Relaxed structures from a DFT study of CH3NH adsorbed on Al/Co-terminated CoAl(110)

They can include metastable forms and reference structures, such as a clean host or a free molecule. Learned potentials proposed many of the starting structures, and made any amorphous part.

A slab (Al32CCo32H4N), relaxed in rev-vdW-DF2 with the first 32 atoms held:
70
Lattice="9.8332 0 0 -3.2777 9.2708 0 0 0 22.5" pbc="T T F"
Al 0 0 6
Co 2.458 0 6
Al 4.917 0 6
Co 7.375 0 6
Co -0.819 2.318 6
Al 1.639 2.318 6
Co 4.097 2.318 6
Al 6.555 2.318 6
Al -1.639 4.635 6
Co 0.819 4.635 6
Al 3.278 4.635 6
Co 5.736 4.635 6
Co -2.458 6.953 6
Al 0 6.953 6
Co 2.458 6.953 6
Al 4.917 6.953 6
Co 0.819 1.159 8.007
Al 3.278 1.159 8.007
Co 5.736 1.159 8.007
Al 8.194 1.159 8.007
Al 0 3.477 8.007
Co 2.458 3.477 8.007
Al 4.917 3.477 8.007
Co 7.375 3.477 8.007
Co -0.819 5.794 8.007
Al 1.639 5.794 8.007
Co 4.097 5.794 8.007
Al 6.555 5.794 8.007
Al -1.639 8.112 8.007
Co 0.819 8.112 8.007
Al 3.278 8.112 8.007
Co 5.736 8.112 8.007
Al 4.913 0.001 10.009
Co -0.82 2.323 9.991
Al 1.646 2.33 10.007
Co 4.096 2.318 9.996
Al 6.551 2.315 10.016
Co 0.822 4.639 9.99
Al 3.274 4.638 10.01
Co 5.725 4.63 9.982
Al 8.192 4.635 9.996
Co -2.454 6.972 10.026
Al 0.006 6.954 10.02
Co 2.462 6.955 10.001
Al 4.919 6.96 10.044
Co -0.838 9.263 10.031
Co 4.106 9.255 10.006
Al 6.552 9.269 10.035
Co 5.716 1.149 11.936
Co 0.802 1.239 11.908
Co 2.462 3.498 11.941
Co 7.374 3.494 11.932
Co -0.84 5.774 11.913
Co 4.073 5.766 11.945
Co 0.831 8.134 11.94
Al 6.529 5.765 12.029
Co 5.73 8.203 12.045
Al 3.27 1.174 12.128
Al 8.147 1.206 12.084
Al -0.002 3.509 12.133
Al 4.916 3.46 12.14
Al 1.615 5.808 12.139
Al 3.283 8.109 12.141
Al -1.585 8.073 12.252
N 6.925 8.148 13.671
H 0.599 0.93 14.168
H 6.816 7.267 14.184
C -2.961 9.247 14.657
H 9.14 0.102 15.08
H -2.243 9.07 15.477

A slab (Al32CCo32H4N), relaxed in rev-vdW-DF2 with the first 32 atoms held:
70
Lattice="9.8332 0 0 -3.2777 9.2708 0 0 0 22.5" pbc="T T F"
Al 0 0 6
Co 2.458 0 6
Al 4.917 0 6
Co 7.375 0 6
Co -0.819 2.318 6
Al 1.639 2.318 6
Co 4.097 2.318 6
Al 6.555 2.318 6
Al -1.639 4.635 6
Co 0.819 4.635 6
Al 3.278 4.635 6
Co 5.736 4.635 6
Co -2.458 6.953 6
Al 0 6.953 6
Co 2.458 6.953 6
Al 4.917 6.953 6
Co 0.819 1.159 8.007
Al 3.278 1.159 8.007
Co 5.736 1.159 8.007
Al 8.194 1.159 8.007
Al 0 3.477 8.007
Co 2.458 3.477 8.007
Al 4.917 3.477 8.007
Co 7.375 3.477 8.007
Co -0.819 5.794 8.007
Al 1.639 5.794 8.007
Co 4.097 5.794 8.007
Al 6.555 5.794 8.007
Al -1.639 8.112 8.007
Co 0.819 8.112 8.007
Al 3.278 8.112 8.007
Co 5.736 8.112 8.007
Al 0.01 0.011 10.007
Co 2.461 0.003 9.99
Al 4.915 0.006 10.021
Co -0.819 2.317 9.995
Al 1.642 2.315 10.01
Co 4.097 2.322 10.001
Al 6.557 2.314 10.009
Co 0.818 4.623 9.982
Al 3.283 4.64 10.044
Co 5.718 4.639 10.006
Al 8.194 4.63 10.016
Al 4.916 6.949 10.034
Co -2.453 6.954 9.991
Al 0.001 6.951 9.995
Co 2.474 6.964 10.026
Co 4.096 9.251 10.031
Co 0.84 1.171 11.941
Co 5.754 1.178 11.94
Co 2.439 3.445 11.945
Co 7.372 3.454 11.936
Co -0.802 5.8 11.932
Co 0.806 8.086 11.913
Co 5.817 8.12 11.91
Al 1.62 5.76 12.03
Co 4.187 5.822 12.044
Al 3.299 1.141 12.139
Al 8.211 1.157 12.127
Al -0.015 3.472 12.14
Al 4.911 3.482 12.142
Al 6.617 5.764 12.084
Al -1.608 8.122 12.132
Al 3.22 8.151 12.25
N 3.742 6.934 13.669
H 5.604 7.842 14.149
H 2.952 6.535 14.189
C 4.799 7.262 14.647
H 5.258 6.357 15.078
H 4.398 7.891 15.46

A slab (Al32CCo32H4N), relaxed in rev-vdW-DF2 with the first 32 atoms held:
70
Lattice="9.8332 0 0 -3.2777 9.2708 0 0 0 22.5" pbc="T T F"
Al 0 0 6
Co 2.458 0 6
Al 4.917 0 6
Co 7.375 0 6
Co -0.819 2.318 6
Al 1.639 2.318 6
Co 4.097 2.318 6
Al 6.555 2.318 6
Al -1.639 4.635 6
Co 0.819 4.635 6
Al 3.278 4.635 6
Co 5.736 4.635 6
Co -2.458 6.953 6
Al 0 6.953 6
Co 2.458 6.953 6
Al 4.917 6.953 6
Co 0.819 1.159 8.007
Al 3.278 1.159 8.007
Co 5.736 1.159 8.007
Al 8.194 1.159 8.007
Al 0 3.477 8.007
Co 2.458 3.477 8.007
Al 4.917 3.477 8.007
Co 7.375 3.477 8.007
Co -0.819 5.794 8.007
Al 1.639 5.794 8.007
Co 4.097 5.794 8.007
Al 6.555 5.794 8.007
Al -1.639 8.112 8.007
Co 0.819 8.112 8.007
Al 3.278 8.112 8.007
Co 5.736 8.112 8.007
Al 4.912 0 10.012
Co -0.822 2.324 9.988
Al 1.648 2.333 9.997
Co 4.098 2.318 9.997
Al 6.552 2.316 10.014
Co 0.82 4.638 9.991
Al 3.273 4.636 10.012
Co 5.726 4.633 9.985
Al 8.192 4.636 9.998
Co -2.454 6.971 10.026
Al 0.006 6.954 10.018
Co 2.462 6.954 10.001
Al 4.919 6.96 10.043
Co -0.837 9.261 10.03
Co 4.106 9.256 10.007
Al 6.551 9.268 10.036
Co 5.722 1.154 11.934
Co 0.815 1.251 11.885
Co 2.454 3.487 11.943
Co 7.367 3.495 11.931
Co -0.838 5.781 11.911
Co 4.073 5.768 11.943
Co 0.826 8.126 11.942
Al 6.533 5.776 12.045
Co 5.727 8.198 12.045
Al 3.274 1.169 12.136
Al 8.159 1.21 12.092
Al -0.008 3.505 12.149
Al 4.911 3.463 12.141
Al 1.616 5.8 12.139
Al 3.28 8.111 12.139
Al -1.587 8.074 12.274
N 6.907 8.262 13.672
H -2.98 9.221 14.035
H 6.968 6.317 14.526
C 6.729 7.353 14.823
H 5.694 7.371 15.196
H -2.415 7.627 15.639

A slab (Al32CCo32H4N), relaxed in rev-vdW-DF2 with the first 32 atoms held:
70
Lattice="9.8332 0 0 -3.2777 9.2708 0 0 0 22.5" pbc="T T F"
Al 0 0 6
Co 2.458 0 6
Al 4.917 0 6
Co 7.375 0 6
Co -0.819 2.318 6
Al 1.639 2.318 6
Co 4.097 2.318 6
Al 6.555 2.318 6
Al -1.639 4.635 6
Co 0.819 4.635 6
Al 3.278 4.635 6
Co 5.736 4.635 6
Co -2.458 6.953 6
Al 0 6.953 6
Co 2.458 6.953 6
Al 4.917 6.953 6
Co 0.819 1.159 8.007
Al 3.278 1.159 8.007
Co 5.736 1.159 8.007
Al 8.194 1.159 8.007
Al 0 3.477 8.007
Co 2.458 3.477 8.007
Al 4.917 3.477 8.007
Co 7.375 3.477 8.007
Co -0.819 5.794 8.007
Al 1.639 5.794 8.007
Co 4.097 5.794 8.007
Al 6.555 5.794 8.007
Al -1.639 8.112 8.007
Co 0.819 8.112 8.007
Al 3.278 8.112 8.007
Co 5.736 8.112 8.007
Al -0.001 0.001 10.033
Co 2.454 0.008 9.987
Al 4.916 -0.001 9.998
Co -0.811 2.316 9.993
Co 4.081 2.317 10.003
Al 6.534 2.333 10.015
Al -1.638 4.636 9.998
Co 0.824 4.621 10.003
Al 3.277 4.636 10.019
Co 5.731 4.651 10.003
Al 0.022 6.937 10.013
Co 2.473 6.954 10.003
Co 7.366 6.954 9.987
Co 4.102 9.264 9.993
Al 1.63 2.306 10.062
Al 4.924 6.965 10.062
Co 5.679 1.131 11.93
Co 7.382 3.539 11.93
Co -0.832 5.74 11.933
Co 0.867 8.142 11.933
Al 8.072 1.245 12.008
Co 2.468 3.493 11.963
Co 4.085 5.779 11.963
Al -1.52 8.028 11.98
Co 0.715 1.038 12.107
Al 4.933 3.465 12.134
Al 1.618 5.809 12.138
Co 5.816 8.251 12.107
Al 3.225 1.158 12.151
Al 0.014 3.438 12.151
Al 6.538 5.844 12.152
Al 3.319 8.111 12.151
N -3.228 9.236 13.64
H -2.477 8.707 14.102
H 8.25 1.113 14.429
C 9.106 0.511 14.777
H -0.091 1.164 15.397
H 5.429 8.962 15.397
